Relaxed point defects in Al2SbAs (P-4m2)

Each is one defect in a periodic cell, named by the atoms that it adds and removes. Nearby atoms may have rearranged, and its site needn't be the most stable one. Unless it was free, the lattice is the bulk crystal's, which may come from another functional.

One interstitial H atom (Al24As12HSb12, charge +1), loosely relaxed in r2SCAN+rVV10:
49
Lattice="-4.1772 -8.3545 -5.9198 4.1772 -8.3545 5.9198 -8.3545 4.1772 5.9198" pbc="T T T"
As -6.286 -6.262 -2.954
H -2.197 -7.074 -2.101
Al -2.106 -12.59 -1.619
Al -6.278 -8.37 -1.635
Al -6.272 -4.174 -1.599
Al -2.09 -4.034 -1.569
Al -2.084 -8.838 -1.321
Sb -4.237 -8.375 0.033
Sb -8.36 -4.188 0.004
Sb -4.184 -4.186 -0.005
Sb -0.006 -0.003 0.003
Al -0.1 -14.592 1.526
Al -4.197 -10.476 1.625
Al 0.004 -10.446 1.615
Al -8.309 -6.281 1.578
Al -4.144 -6.26 1.598
Al -0.021 -6.249 1.6
Al -8.267 -2.087 1.554
Al -4.174 -2.098 1.588
Al -0.034 -2.094 1.578
As -10.458 -1.793 2.772
As -10.44 -6.369 2.892
As -6.282 -10.459 2.974
As -2.09 -10.442 2.963
As -6.239 -6.282 2.951
As -2.082 -6.27 2.972
As -6.244 -2.092 2.975
As -2.091 -2.106 2.954
Al -6.274 -12.539 4.328
Al -6.259 -8.367 4.314
Al -2.081 -8.359 4.323
Al 2.076 -8.328 4.328
Al -6.231 -4.197 4.296
Al -2.081 -4.18 4.325
Al -6.258 0.006 4.318
Sb -0.004 -8.359 5.93
Sb -8.366 -8.319 5.885
Sb -4.174 -8.341 5.914
Sb -8.287 -4.174 5.938
Sb -4.164 -4.178 5.916
Sb 0.004 -4.186 5.923
Sb -8.346 -0.003 5.908
Sb -4.166 -0.007 5.908
Al -4.168 -6.256 7.513
Al -0.018 -6.27 7.515
Al -4.176 -2.092 7.503
As -2.093 -6.265 8.886
As -6.256 -6.203 8.87
As -6.27 -2.108 8.855

One interstitial H atom (Al24As12HSb12, charge -1), relaxed in r2SCAN+rVV10:
49
Lattice="-4.1772 -8.3545 -5.9198 4.1772 -8.3545 5.9198 -8.3545 4.1772 5.9198" pbc="T T T"
Al -4.122 -6.408 -4.227
H -3.896 -8.349 -2.934
As -6.247 -6.261 -2.924
Al -2.476 -8.356 -1.877
Al -2.049 -12.592 -1.585
Al -6.181 -8.353 -1.579
Al -6.236 -4.176 -1.565
Al -2.049 -4.123 -1.576
Sb -0.2 -8.352 -0.12
Sb -4.149 -12.523 0.022
Sb -8.317 -8.364 -0.013
Sb -8.335 -4.18 0.032
Sb -4.144 -4.18 0.033
Sb 0.003 -12.618 0.064
Sb -4.181 -8.337 0.126
Sb 0.007 -4.101 0.06
Al -0.009 -10.416 1.515
Al -0.005 -6.293 1.517
Al -4.147 -10.45 1.647
Al -8.298 -6.298 1.602
Al -8.3 -2.071 1.609
Al -4.148 -2.086 1.629
Al -4.149 -6.244 1.672
Al 0.058 -1.969 1.691
As -6.247 -10.452 2.983
As -2.047 -10.448 2.989
As -10.36 -6.367 2.961
As -6.245 -6.266 3.015
As -2.038 -6.253 2.99
As -6.235 -2.086 2.996
As -2.063 -2.086 2.996
As -10.364 -1.993 2.964
Al -6.238 -12.544 4.325
Al 2.099 -8.361 4.281
Al -2.053 -8.349 4.334
Al -6.279 -8.368 4.364
Al -6.34 -4.174 4.383
Al -2.072 -4.172 4.351
Al -6.273 0.006 4.364
Sb -4.148 -8.353 5.919
Sb 0.04 -8.358 5.936
Sb -4.188 -4.18 5.925
Al -4.161 -6.265 7.521
Al 0.032 -6.266 7.53
Al -4.157 -2.088 7.516
As -6.276 -6.255 8.844
As -6.27 -2.11 8.844
As -2.064 -6.276 8.884
Sb -4.169 -4.193 11.783
